Relaxed structures: P-4m2 InGaP2(112) [zincblende (110)] on F-43m InSb(110)

2 cells of InGaP2(112) on 3 of InSb(110), with [11-1] along [1-1-2]; the film is strained by +0.3% and −0.3% in the plane and +0.0% along its normal. The learned potential PET-MAD placed the film on the substrate, for up to three pairs of terminations. DFT then relaxed up to 6 Å on each side of the interface, with the rest of the substrate held and the rest of the film rigid, and the same atoms of each slab alone.

The strained slab of P-4m2 InGaP2(112) [zincblende (110)] alone (22 Ga, 22 In and 44 P atoms), relaxed in r2SCAN+rVV10:
88
Lattice="4.6157 6.5275 0 -9.2313 6.5275 0 0 0 34.56" pbc="T T F"
P -1.473 5.365 6.966
P -6.089 8.629 6.966
P 0.505 8.563 7.123
P -4.111 11.827 7.123
In -1.849 2.981 7.624
In -6.465 6.245 7.624
Ga 0.496 6.319 7.725
Ga -4.12 9.583 7.725
In 1.954 2.78 9.13
In -2.661 6.044 9.13
P 2.005 5.308 9.192
Ga 4.264 6.052 9.214
P -2.61 8.572 9.192
Ga -0.352 9.316 9.214
P -0.409 1.894 9.358
P -5.024 5.158 9.357
P 0.826 8.555 11.168
P -3.789 11.819 11.168
Ga -1.53 2.785 11.283
P -1.617 5.168 11.31
Ga -6.146 6.048 11.283
In 0.757 6.029 11.289
P -6.233 8.431 11.31
In -3.859 9.292 11.289
P -0.338 2.007 13.182
P -4.954 5.271 13.182
Ga 1.924 2.75 13.266
Ga -2.691 6.014 13.266
In 4.237 6.015 13.27
In -0.378 9.279 13.27
P 1.876 5.13 13.354
P -2.74 8.393 13.354
P -1.507 5.25 15.188
P -6.123 8.514 15.188
In -1.547 2.73 15.276
In -6.163 5.994 15.276
Ga 0.755 5.992 15.272
Ga -3.86 9.256 15.272
P 0.707 8.372 15.359
P -3.909 11.636 15.359
P 1.94 5.229 17.193
P -2.676 8.492 17.193
In 1.899 2.709 17.281
In -2.716 5.973 17.281
Ga 4.202 5.971 17.277
Ga -0.414 9.235 17.277
P -0.462 1.823 17.365
P -5.078 5.087 17.365
P 0.771 8.471 19.199
P -3.845 11.735 19.199
Ga -1.583 2.686 19.283
Ga -6.198 5.95 19.283
In 0.73 5.951 19.287
In -3.885 9.215 19.287
P -1.631 5.066 19.37
P -6.247 8.329 19.37
P -0.398 1.922 21.204
P -5.014 5.186 21.204
Ga 1.864 2.665 21.288
Ga -2.752 5.928 21.288
In 4.177 5.93 21.293
In -0.439 9.194 21.293
P 1.815 5.044 21.376
P -2.8 8.308 21.376
P -1.596 5.198 23.238
P -6.211 8.462 23.238
In -1.611 2.676 23.265
In -6.227 5.939 23.265
Ga 0.679 5.917 23.268
Ga -3.936 9.18 23.268
P 0.644 8.302 23.391
P -3.971 11.566 23.391
P 1.895 5.151 25.189
P -2.721 8.414 25.189
Ga 4.141 5.904 25.336
Ga -0.474 9.167 25.336
P -0.527 1.751 25.369
In 1.841 2.632 25.41
P -5.143 5.015 25.369
In -2.775 5.896 25.41
Ga -1.981 2.824 26.851
Ga -6.597 6.088 26.851
In 0.393 6.138 26.914
In -4.223 9.402 26.914
P 0.522 8.582 27.427
P -4.094 11.846 27.427
P -1.735 5.009 27.586
P -6.35 8.273 27.586
